Relaxed structures: TlTaF6

In TlTaF6, every Tl atom was replaced by In or Cs. Each began in the structure of TlTaF6, and the atoms and the lattice relaxed within its symmetry.

TlTaF6 (R-3), relaxed in PBEsol (VASP):
{"group": "R-3", "cell": {"a": 6.166, "c": 16.679}, "sites": [["F", "18f", 0.0347, 0.7659, 0.5664], ["Ta", "3b", 0, 0, 0.5], ["Tl", "3a", 0, 0, 0]]}

TlTaF6 (R-3), relaxed in HSE06 (VASP) (doubtful: it relaxed to a cell whose proportions differ from the given one's by over 8%):
{"group": "R-3", "cell": {"a": 6.673, "c": 16.475}, "sites": [["F", "18f", 0.0668, 0.4985, 0.2335], ["Ta", "3b", 0, 0, 0.5], ["Tl", "3a", 0, 0, 0]]}

InTaF6 (R-3), relaxed in PBEsol (VASP) (doubtful):
{"group": "R-3", "cell": {"a": 6.09, "c": 16.652}, "sites": [["F", "18f", 0.0373, 0.2731, 0.5666], ["In", "3a", 0, 0, 0], ["Ta", "3b", 0, 0, 0.5]]}

CsTaF6 (R-3), relaxed in PBEsol (VASP) (doubtful):
{"group": "R-3", "cell": {"a": 6.462, "c": 17.209}, "sites": [["Cs", "3a", 0, 0, 0], ["F", "18f", 0.0282, 0.7738, 0.5643], ["Ta", "3b", 0, 0, 0.5]]}

CsTaF6 (R-3), relaxed in HSE06 (VASP) (doubtful: it relaxed to a cell whose proportions differ from the given one's by over 8%):
{"group": "R-3", "cell": {"a": 6.926, "c": 16.997}, "sites": [["Cs", "3a", 0, 0, 0], ["F", "18f", 0.0768, 0.5025, 0.2315], ["Ta", "3b", 0, 0, 0.5]]}

CsTaF6 (R-3), held on the lattice of TlTaF6, relaxed in PBEsol (VASP):
{"group": "R-3", "cell": {"a": 6.165, "c": 16.678}, "sites": [["Cs", "3a", 0, 0, 0], ["F", "18f", 0.0298, 0.7628, 0.4337], ["Ta", "3b", 0, 0, 0.5]]}

CsTaF6 (R-3), held on the lattice of TlTaF6, relaxed in HSE06 (VASP):
{"group": "R-3", "cell": {"a": 6.315, "c": 16.923}, "sites": [["Cs", "3a", 0, 0, 0], ["F", "18f", 0.0135, 0.7606, 0.4348], ["Ta", "3b", 0, 0, 0.5]]}
